Relaxed structures: NiSi on InGaP2(001)

The contact is strained to fit the semiconductor's face, in one or more orientations, and the learned potential PET-MAD chose the terminations. DFT then relaxed each cell, with the semiconductor's middle held.

A periodic cell with two interfaces (Ga24In25Ni70P55Si59), relaxed in r2SCAN:
233
Lattice="4.002 4.002 0 -12.0061 12.0061 0 -4.138 4.3689 40.4587" pbc="T T T"
P -2.001 4.002 0
P 2.001 4.002 0
P -6.003 8.004 0
P -2.001 8.004 0
P -10.005 12.006 0
P -6.003 12.006 0
In -2.001 6.003 1.549
In 2.001 6.003 1.549
In -6.003 10.005 1.549
In -2.001 10.005 1.549
In -10.005 14.007 1.549
In -6.003 14.007 1.549
P 0 2.001 3.098
P -4.002 6.003 3.098
P 0 6.003 3.098
P -8.004 10.005 3.098
P -4.002 10.005 3.098
P -8.004 14.007 3.098
Ga 0 4.002 4.406
Ga -4.002 8.004 4.406
Ga 0 8.004 4.406
Ga -8.004 12.006 4.406
Ga -4.002 12.006 4.406
Ga -8.004 16.008 4.406
P -2.015 3.992 5.705
P 2.019 3.976 5.695
P -5.989 11.989 5.721
P -9.997 12.061 5.669
P -5.998 7.995 5.767
P -2.035 8.007 5.772
In -1.919 1.975 7.221
In -9.982 10.061 7.158
In -2.066 5.961 7.291
In -5.998 10.007 7.33
In -9.951 14.009 7.287
In -2.098 10.009 7.371
P 0.028 5.715 8.662
P 0.057 1.937 8.809
P -8.063 10.248 8.783
P -7.89 14.088 8.773
P -4.08 5.624 8.895
P -4.067 10.191 8.97
Ga 0.075 7.548 10.049
Ga -8.215 8.308 10.02
Ga -7.944 12.189 10.131
Ga 0.127 3.894 10.151
Ga -7.945 15.987 10.171
Ga -4.348 6.312 11.085
P -1.927 3.544 11.33
P -9.921 12.675 11.303
In -3.776 9.199 11.396
P -9.888 16.056 11.508
P -6.554 8.372 11.633
P -6.095 12.009 11.716
P -1.201 6.858 11.982
Ni -1.395 1.957 12.719
Ni -8.425 9.21 12.743
Ni -3.672 4.439 12.751
Ni -5.955 6.602 12.775
Ni -5.898 10.078 12.769
Ni -8.149 12.021 12.778
Ni -10.314 14.254 12.82
Ni -1.031 4.799 12.871
Ni -3.221 7.096 12.92
Ni -10.796 11.646 12.929
Si -4.056 11.146 13.633
Si -6.536 13.537 13.6
Si 0.592 6.296 13.652
Si -1.706 8.603 13.728
Si -8.907 15.925 13.709
Si -0.1 3.04 14.274
Si -4.932 7.92 14.344
Si -7.43 10.374 14.408
Si -2.576 5.465 14.47
Si -9.702 12.736 14.488
Ni 2.282 5.525 15.237
Ni -2.511 10.365 15.239
Ni -4.916 12.763 15.249
Ni -0.434 5.142 15.324
Ni -0.089 7.891 15.298
Ni -5.258 10.01 15.276
Ni -7.617 12.441 15.34
Ni -10.06 14.826 15.339
Ni -7.301 15.152 15.293
Ni -2.862 7.582 15.378
Si -1.982 3.592 16.207
Si -4.441 6.004 16.238
Si -6.822 8.452 16.175
Si -9.214 10.839 16.238
Si -11.64 13.245 16.22
Si -1.212 6.788 16.927
Si -3.634 9.248 16.893
Si -6.007 11.645 16.902
Si -8.42 14.049 16.934
Si -10.803 16.436 16.923
Ni -3.642 4.371 17.774
Ni -6.062 6.811 17.752
Ni -3.307 7.146 17.841
Ni -8.452 9.21 17.773
Ni -5.721 9.555 17.82
Ni -10.85 11.611 17.793
Ni -13.245 13.995 17.787
Ni -0.889 4.703 17.856
Ni -8.1 11.953 17.863
Ni -10.513 14.341 17.86
Si 0.673 6.283 18.739
Si -1.73 8.72 18.713
Si -4.146 11.116 18.722
Si -6.544 13.517 18.747
Si -8.939 15.904 18.749
Si -2.523 5.496 19.406
Si -4.948 7.924 19.4
Si -7.348 10.317 19.427
Si -9.741 12.712 19.441
Si -12.137 15.093 19.447
Ni -2.846 7.593 20.34
Ni -0.093 7.934 20.279
Ni -2.51 10.347 20.273
Ni -4.916 12.749 20.304
Ni -7.307 15.146 20.324
Ni -9.705 17.529 20.323
Ni -0.436 5.181 20.379
Ni -5.257 10.012 20.362
Ni -7.653 12.409 20.396
Ni -10.042 14.798 20.399
Si -2.01 3.619 21.243
Si -4.415 6.028 21.202
Si -6.818 8.439 21.219
Si -9.221 10.838 21.271
Si -11.609 13.232 21.268
Si -1.207 6.823 21.908
Si -3.623 9.226 21.896
Si -6.03 11.634 21.944
Si -8.412 14.05 21.971
Si -10.817 16.415 21.96
Ni -3.643 4.406 22.79
Ni -6.053 6.798 22.77
Ni -3.298 7.14 22.839
Ni -8.445 9.186 22.818
Ni -13.256 13.978 22.835
Ni -0.903 4.738 22.886
Ni -5.709 9.533 22.885
Ni -10.85 11.612 22.859
Ni -8.116 11.96 22.915
Ni -10.506 14.327 22.938
Si 0.648 6.327 23.741
Si -1.743 8.712 23.686
Si -4.129 11.081 23.722
Si -6.528 13.52 23.785
Si -8.943 15.898 23.82
Si -2.514 5.552 24.423
Si -4.923 7.871 24.404
Si -7.316 10.301 24.452
Si -9.754 12.717 24.548
Si -12.182 15.104 24.462
Ni -0.129 8.014 25.263
Ni -2.485 10.298 25.295
Ni -4.873 12.686 25.282
Ni -0.418 5.179 25.398
Ni -2.836 7.653 25.363
Ni -5.192 9.931 25.377
Ni -7.64 12.385 25.395
Ni -7.291 15.12 25.403
Ni -9.786 17.552 25.352
Ni -10.103 14.852 25.483
Si -4.37 6.135 26.232
Si -6.811 8.338 26.239
Si -11.676 13.255 26.245
Si -2.108 3.68 26.25
Si -9.125 10.774 26.274
Si -1.142 6.896 26.932
Si -5.98 11.532 26.931
Si -8.5 14.036 27.026
Si -3.537 9.231 27.086
P -10.868 16.585 27.127
Ni -3.809 4.58 27.806
Ni -8.42 9.092 27.784
Ni -5.674 9.43 27.775
Ni -13.365 14.127 27.807
Ni -12.99 16.812 27.808
Ni -5.922 6.729 27.887
Ni -3.142 7.106 27.904
Ni -8.049 12.009 27.87
Ni -10.609 14.496 27.905
Ni -10.579 10.851 28.061
P -11.862 12.635 28.516
P -1.805 8.637 28.769
P -6.243 12.719 28.997
P -9.684 12.747 29.136
P -14.318 15.685 29.103
P -6.871 8.35 29.17
In -2.119 6.147 30.245
In -6.052 10.51 30.414
In -10.182 14.933 30.636
In -6.13 6.355 30.686
In -10.115 17.72 30.739
In -10.153 10.633 30.795
P -4.03 6.36 32.035
P -12.249 18.33 32.044
P -4.169 10.347 32.134
P -8.025 10.43 32.106
P -12.132 14.339 32.191
P -8.192 14.438 32.221
Ga -0.155 8.337 33.346
Ga -4.116 8.333 33.42
Ga -8.107 8.394 33.403
Ga -12.24 16.368 33.424
Ga -12.124 12.402 33.536
Ga -8.099 12.399 33.45
P -6.12 8.36 34.728
P -2.125 8.373 34.723
P -6.095 12.38 34.742
P -14.21 16.369 34.745
P -10.095 12.372 34.778
P -10.194 16.386 34.754
In -6.139 6.37 36.294
In -2.137 6.37 36.294
In -10.141 10.372 36.294
In -6.139 10.372 36.294
In -14.143 14.374 36.294
In -10.141 14.374 36.294
P -4.138 6.37 37.843
P -8.14 10.372 37.843
P -4.138 10.372 37.843
P -12.142 14.374 37.843
P -8.14 14.374 37.843
P -12.142 18.376 37.843
Ga -4.138 4.369 39.151
Ga -8.14 8.371 39.151
Ga -4.138 8.371 39.151
Ga -12.142 12.373 39.151
Ga -8.14 12.373 39.151
Ga -12.142 16.375 39.151

A periodic cell with two interfaces (Ga24In24Ni71P54Si60), relaxed in r2SCAN:
233
Lattice="4.002 8.0041 0 -8.0041 8.0041 0 2.3932 2.3296 40.5349" pbc="T T T"
P -2.001 4.002 0
P 2.001 4.002 0
P -6.003 8.004 0
P -2.001 8.004 0
P 2.001 8.004 0
P -2.001 12.006 0
In -2.001 6.003 1.549
In 2.001 6.003 1.549
In -6.003 10.005 1.549
In -2.001 10.005 1.549
In 2.001 10.005 1.549
In -2.001 14.007 1.549
P 0 2.001 3.098
P -4.002 6.003 3.098
P 0 6.003 3.098
P -4.002 10.005 3.098
P 0 10.005 3.098
P -4.002 14.007 3.098
Ga 0 4.002 4.406
Ga -4.002 8.004 4.406
Ga 0 8.004 4.406
Ga 4.002 8.004 4.406
Ga -4.002 12.006 4.406
Ga 0 12.006 4.406
P -2 3.985 5.727
P 2.004 3.987 5.714
P -6.001 8.009 5.728
P -2.008 7.97 5.705
P 1.997 8.005 5.709
P -2.001 12.043 5.695
In 2.017 5.997 7.247
In -2.036 10.014 7.172
In -2.008 5.98 7.294
In -6.007 10.007 7.302
In 1.997 9.984 7.295
In -1.995 14.018 7.299
P 0.032 5.978 8.812
P -3.95 10.038 8.812
P -0.092 10.004 8.758
P -4.015 13.989 8.841
P -0.004 1.926 8.852
P -4.002 6.007 8.872
Ga -0.002 8.011 10.039
Ga -0.084 3.96 10.108
Ga -3.954 8.064 10.133
Ga -4.082 12.01 10.133
Ga -0.154 11.954 10.11
Ga 4.11 7.918 10.238
P 1.955 8.508 11.268
P -2.126 3.973 11.426
P 1.893 3.608 11.466
P -1.861 7.586 11.465
P -5.852 8.04 11.513
P -2.075 12.465 11.649
Ni -3.416 8.707 12.637
Ni -4.173 12.062 12.623
Ni -2.445 5.74 12.685
Ni 2.19 10.203 12.659
Ni -0.292 11.603 12.666
Ni -1.283 14.319 12.728
Ni 2.962 7.334 12.772
Ni 0.406 8.071 12.814
Ni -5.898 9.817 12.78
Ni 1.262 5.128 12.889
Si -2.475 10.712 13.383
Si -0.832 4.325 13.515
Si 4.03 9.221 13.547
Si -3.374 14.006 13.555
Si -1.732 7.59 13.745
Si -4.941 8.259 14.223
Si 0.604 9.986 14.187
Si -5.714 11.608 14.251
Si -0.014 13.206 14.276
Si 1.471 6.823 14.375
Ni 2.831 10.592 15.141
Ni -3.556 12.144 15.133
Ni -1.931 5.723 15.197
Ni 3.641 7.413 15.189
Ni -2.791 9.045 15.172
Ni -1.03 11.234 15.185
Ni 0.616 4.832 15.294
Ni -0.205 8.102 15.291
Ni -6.563 9.632 15.262
Ni -1.81 14.37 15.251
Si 2.785 5.434 16.132
Si -3.638 7.045 16.122
Si 1.961 8.685 16.136
Si -4.459 10.255 16.147
Si 1.122 11.815 16.109
Si 0.344 3.032 16.813
Si -0.445 6.239 16.845
Si -1.281 9.484 16.833
Si -2.069 12.624 16.812
Si -2.834 15.843 16.814
Ni -2.594 5.625 17.707
Ni 3.011 7.233 17.71
Ni -3.402 8.825 17.709
Ni 2.2 10.453 17.702
Ni -4.202 12.039 17.707
Ni 1.252 4.974 17.78
Ni 0.43 8.195 17.761
Ni -5.965 9.779 17.769
Ni -0.37 11.395 17.776
Ni -1.161 14.564 17.761
Si -0.905 4.372 18.679
Si -1.714 7.569 18.671
Si 3.894 9.173 18.663
Si -2.517 10.769 18.674
Si -3.314 13.973 18.676
Si 2.296 3.564 19.366
Si 1.491 6.78 19.35
Si -4.915 8.363 19.353
Si 0.696 9.978 19.355
Si -0.111 13.172 19.359
Ni 1.403 1.628 20.312
Ni 0.608 4.84 20.31
Ni -1.97 5.782 20.259
Ni 3.636 7.388 20.259
Ni -0.201 8.046 20.307
Ni -2.767 8.973 20.261
Ni 2.843 10.573 20.262
Ni -1.001 11.23 20.317
Ni -3.562 12.171 20.254
Ni -1.802 14.436 20.316
Si 2.757 5.443 21.204
Si -3.667 7.043 21.211
Si 1.944 8.642 21.217
Si -4.46 10.239 21.206
Si 1.152 11.842 21.208
Si 0.354 3.049 21.897
Si -0.452 6.253 21.892
Si -1.255 9.442 21.901
Si -2.052 12.638 21.895
Si -2.853 15.843 21.901
Ni 1.24 4.993 22.849
Ni -2.603 5.642 22.784
Ni 3.005 7.216 22.802
Ni -3.408 8.837 22.811
Ni 2.204 10.434 22.8
Ni -0.362 11.382 22.848
Ni -4.191 12.031 22.801
Ni 0.433 8.183 22.874
Ni -5.967 9.78 22.869
Ni -1.164 14.574 22.873
Si -0.912 4.379 23.722
Si -1.711 7.584 23.75
Si 3.899 9.149 23.737
Si -3.308 13.956 23.747
Si -2.488 10.77 23.756
Si 2.306 3.555 24.421
Si -4.947 8.385 24.446
Si 1.485 6.781 24.458
Si 0.687 9.997 24.453
Si -0.094 13.157 24.457
Ni -1.938 5.815 25.307
Ni 3.652 7.357 25.343
Ni 2.828 10.55 25.271
Ni 1.375 1.662 25.406
Ni 0.608 4.807 25.361
Ni -0.203 8.092 25.401
Ni -2.793 9.014 25.364
Ni -0.994 11.227 25.436
Ni -3.531 12.133 25.352
Ni -1.814 14.421 25.373
Si 2.733 5.364 26.233
Si -3.679 7.025 26.214
Si 2.037 8.637 26.309
Si 1.149 11.838 26.25
Si -4.451 10.263 26.407
Si 0.188 3.053 26.971
Si -0.31 6.363 26.956
Si -2.013 12.63 27.041
Si -2.819 15.885 27.015
Si -1.36 9.083 27.155
Ni -1.673 4.933 27.841
Ni 1.17 4.877 27.832
Ni 3.004 6.994 27.824
Ni 2.112 10.395 27.819
Ni -1.175 14.547 27.847
Ni 0.588 8.215 27.927
Ni -3.44 8.557 27.945
Ni -6.075 9.923 27.909
Ni -4.109 12.26 27.898
Ni -0.076 12.205 28.149
Ni -2.07 10.721 28.424
P 0.848 14.294 28.775
P 0.123 10.208 28.932
P -3.175 14.307 28.924
P 3.99 10.206 29.143
P -4.203 10.341 29.07
P 1.333 6.559 29.207
In 0.419 4.336 30.483
In -3.622 8.177 30.593
In 4.354 8.169 30.636
In -3.625 12.36 30.657
In 0.394 12.429 30.676
In 0.391 8.426 30.768
P 2.45 12.372 32.147
P 2.355 4.348 32.177
P -1.656 8.323 32.207
P -1.62 12.327 32.207
P -1.613 16.311 32.172
P 2.413 8.352 32.264
Ga -1.627 6.323 33.512
Ga 2.356 6.325 33.524
Ga -5.584 10.335 33.469
Ga -1.6 10.33 33.521
Ga 2.448 10.376 33.509
Ga -1.635 14.339 33.516
P 0.363 6.33 34.827
P -3.603 10.333 34.813
P 0.42 10.341 34.804
P 4.436 10.339 34.816
P -3.634 14.334 34.82
P 0.373 14.331 34.816
In 0.392 4.331 36.37
In -3.61 8.333 36.37
In 0.392 8.333 36.37
In 4.394 8.333 36.37
In -3.61 12.335 36.37
In 0.392 12.335 36.37
P 2.393 4.331 37.919
P -1.609 8.333 37.919
P 2.393 8.333 37.919
P -1.609 12.335 37.919
P 2.393 12.335 37.919
P -1.609 16.337 37.919
Ga -1.609 6.332 39.227
Ga 2.393 6.332 39.227
Ga -5.611 10.334 39.227
Ga -1.609 10.334 39.227
Ga 2.393 10.334 39.227
Ga -1.609 14.336 39.227

A periodic cell with two interfaces (Ga24In24Ni71P54Si60), relaxed in r2SCAN:
233
Lattice="4.002 8.0041 0 -8.0041 8.0041 0 -2.0961 4.8747 40.0435" pbc="T T T"
P -2.001 4.002 0
P 2.001 4.002 0
P -6.003 8.004 0
P -2.001 8.004 0
P 2.001 8.004 0
P -2.001 12.006 0
In -2.001 6.003 1.549
In 2.001 6.003 1.549
In -6.003 10.005 1.549
In -2.001 10.005 1.549
In 2.001 10.005 1.549
In -2.001 14.007 1.549
P 0 2.001 3.098
P -4.002 6.003 3.098
P 0 6.003 3.098
P -4.002 10.005 3.098
P 0 10.005 3.098
P -4.002 14.007 3.098
Ga 0 4.002 4.406
Ga -4.002 8.004 4.406
Ga 0 8.004 4.406
Ga -4.002 12.006 4.406
Ga 0 12.006 4.406
Ga -4.002 16.008 4.406
P -1.976 4.023 5.736
P -6.027 8 5.696
P -1.971 8.021 5.724
P 1.979 7.952 5.728
P -6.026 11.97 5.724
P -1.999 12.035 5.704
In -1.969 10.045 7.247
In 1.992 9.979 7.231
In 2.007 5.938 7.304
In -1.925 6.046 7.304
In -6.12 9.957 7.284
In -2.079 14.031 7.264
P -4.014 6.22 8.691
P -4.026 10.058 8.676
P 0.037 10.306 8.795
P 0.053 5.705 8.948
P -8.124 9.682 8.868
P -4.038 13.946 8.89
Ga -3.937 8.16 9.989
Ga 0.096 12.346 9.998
Ga -0.26 3.637 10.1
Ga -4.117 11.92 10.073
Ga -4.314 15.798 10.377
Ga 0.239 9.171 10.81
P 0.402 6.716 10.949
P -5.919 8.039 11.303
P -6.184 11.712 11.314
P -1.984 11.689 11.306
P -2.067 8.078 11.492
P -2.092 4.236 11.589
Ni 1.908 7.958 12.211
Ni -1.197 6.22 12.419
Ni -4.028 8.619 12.526
Ni -6.491 9.783 12.494
Ni -1.363 9.92 12.515
Ni -3.75 11.155 12.524
Ni -0.282 12.477 12.462
Ni 1.241 5.485 12.583
Ni 1.368 10.354 12.648
Ni -3.661 15.456 12.65
Ni -5.39 6.655 12.929
Si -3.228 6.526 13.336
Si -8.656 9.593 13.296
Si -2.731 13.01 13.254
Si -0.143 8.142 13.426
Si -5.717 11.595 13.538
Si -5.354 14.713 14.003
Si -0.46 4.938 14.147
Si -6.086 8.367 14.207
Si -2.987 9.823 14.196
Si 0.253 11.329 14.297
Ni -1.524 6.907 14.935
Ni 1.64 8.656 14.864
Ni -0.693 13.329 14.93
Ni -1.537 3.113 15.011
Ni -7.067 10.285 14.954
Ni -3.887 11.858 14.964
Ni -3.222 14.474 15.006
Ni -4.007 7.944 15.068
Ni -0.887 9.534 15.077
Ni -6.375 12.942 15.114
Si -2.56 5.066 15.826
Si -4.237 16.439 15.836
Si 0.59 6.841 15.876
Si -4.966 9.978 15.92
Si -1.806 11.545 15.888
Si -5.396 6.737 16.61
Si -2.215 8.314 16.628
Si 0.996 9.966 16.636
Si -7.806 11.613 16.645
Si -4.577 13.235 16.641
Ni -1.219 6.366 17.416
Ni 1.988 8.014 17.423
Ni -6.816 9.63 17.427
Ni -3.618 11.22 17.443
Ni -0.417 12.782 17.421
Ni -1.123 10.162 17.549
Ni -6.703 13.43 17.549
Ni -3.498 15.046 17.512
Ni -1.917 3.773 17.562
Ni -4.308 8.568 17.556
Si -3.323 6.592 18.377
Si -0.127 8.197 18.372
Si -5.73 11.445 18.378
Si -2.53 13.05 18.369
Si -4.921 17.823 18.387
Si -0.526 5.011 19.107
Si -6.127 8.232 19.093
Si -2.933 9.813 19.104
Si 0.265 11.404 19.109
Si -5.315 14.634 19.099
Ni -1.513 6.983 19.934
Ni 1.688 8.588 19.94
Ni -7.108 10.199 19.939
Ni -3.902 11.801 19.935
Ni -0.713 13.389 19.929
Ni -1.624 3.199 20.048
Ni -4.023 7.991 20.031
Ni -0.825 9.587 20.043
Ni -6.416 12.815 20.044
Ni -3.212 14.415 20.038
Si -2.607 5.172 20.87
Si 0.592 6.772 20.871
Si -4.996 9.976 20.859
Si -1.795 11.571 20.868
Si -4.204 16.381 20.869
Si -2.212 8.373 21.595
Si 0.99 9.983 21.593
Si -7.809 11.577 21.598
Si -4.6 13.18 21.599
Si -1.402 14.786 21.595
Ni -1.235 6.402 22.441
Ni -6.811 9.599 22.416
Ni -3.61 11.203 22.419
Ni -0.423 12.818 22.427
Ni -6.03 16.012 22.417
Ni -1.921 3.795 22.543
Ni -4.308 8.598 22.532
Ni -1.113 10.19 22.535
Ni -6.717 13.385 22.522
Ni -3.507 14.992 22.533
Si -4.924 17.826 23.333
Si -3.34 6.624 23.38
Si -0.132 8.211 23.356
Si -5.708 11.403 23.355
Si -2.527 13.022 23.365
Si -0.525 5.045 24.11
Si -6.115 8.203 24.101
Si -2.927 9.826 24.11
Si 0.247 11.458 24.104
Si -5.341 14.607 24.074
Ni -7.101 10.167 24.848
Ni -1.506 7.019 24.937
Ni -3.891 11.805 24.902
Ni -6.314 16.597 24.857
Ni -4.01 7.998 25.047
Ni -0.793 9.614 25.004
Ni 2.387 11.219 25.003
Ni -6.428 12.78 24.984
Ni -0.766 13.432 24.952
Ni -3.249 14.404 25.019
Si -2.671 5.197 25.824
Si -4.236 16.379 25.824
Si -4.933 9.984 25.891
Si -1.775 11.562 25.865
Si -7.388 14.754 25.878
Si 1.049 9.996 26.552
Si -7.862 11.441 26.579
Si -4.582 13.131 26.643
Si -2.141 8.445 26.675
Si -1.435 14.804 26.732
Ni -6.755 9.558 27.29
Ni -6.107 16.057 27.345
Ni -1.288 6.407 27.434
Ni 1.987 11.859 27.449
Ni -6.727 13.215 27.439
Ni -0.988 10.205 27.495
Ni -3.539 11.176 27.455
Ni -3.589 15.002 27.52
Ni -4.212 8.588 27.59
Ni -0.58 12.766 27.554
P -5.693 11.34 28.147
P -3.404 6.521 28.167
P -0.131 8.323 28.295
P -2.69 13.055 28.394
P -4.435 16.854 28.531
P -8.441 12.751 28.757
In -0.107 11.098 29.74
In -3.982 10.429 30.006
In -3.968 14.759 30.114
In -0.152 6.81 30.332
In -8.119 10.721 30.338
In -4.076 7.519 30.352
P -2.009 10.912 31.588
P 1.738 10.871 31.635
P -5.997 10.822 31.704
P -6.016 14.802 31.665
P -2.072 14.923 31.768
P -2.122 6.939 31.856
Ga -2.147 4.841 33.025
Ga -2.026 8.984 33.043
Ga -6.078 12.824 33.012
Ga -2.087 12.853 32.969
Ga -6.114 16.869 32.959
Ga -6.106 8.902 33.088
P -4.064 8.892 34.339
P -0.052 8.877 34.346
P -8.109 12.868 34.303
P -4.079 12.874 34.319
P -0.124 12.872 34.339
P -4.132 16.889 34.327
In -4.097 6.876 35.879
In -8.099 10.878 35.879
In -4.097 10.878 35.879
In -0.095 10.878 35.879
In -8.099 14.88 35.879
In -4.097 14.88 35.879
P -2.096 6.876 37.428
P -6.098 10.878 37.428
P -2.096 10.878 37.428
P -6.098 14.88 37.428
P -2.096 14.88 37.428
P -6.098 18.882 37.428
Ga -2.096 4.875 38.736
Ga -6.098 8.877 38.736
Ga -2.096 8.877 38.736
Ga -6.098 12.879 38.736
Ga -2.096 12.879 38.736
Ga -6.098 16.881 38.736
